Relaxed crystal structures

Fe7Ge (Im-3m), relaxed in r2SCAN:
{"group": "Im-3m", "cell": {"a": 5.757}, "sites": [["Ge", "2a", 0, 0, 0], ["Fe", "6b", 0, 0.5, 0.5], ["Fe", "8c", 0.25, 0.25, 0.25]]}

Fe8Ge (R-3), relaxed in r2SCAN:
{"group": "R-3", "cell": {"a": 7.027, "c": 7.493}, "sites": [["Ge", "3a", 0, 0, 0], ["Fe", "6c", 0, 0, 0.3346], ["Fe", "18f", -0.0002, 0.3373, 0.1135]]}
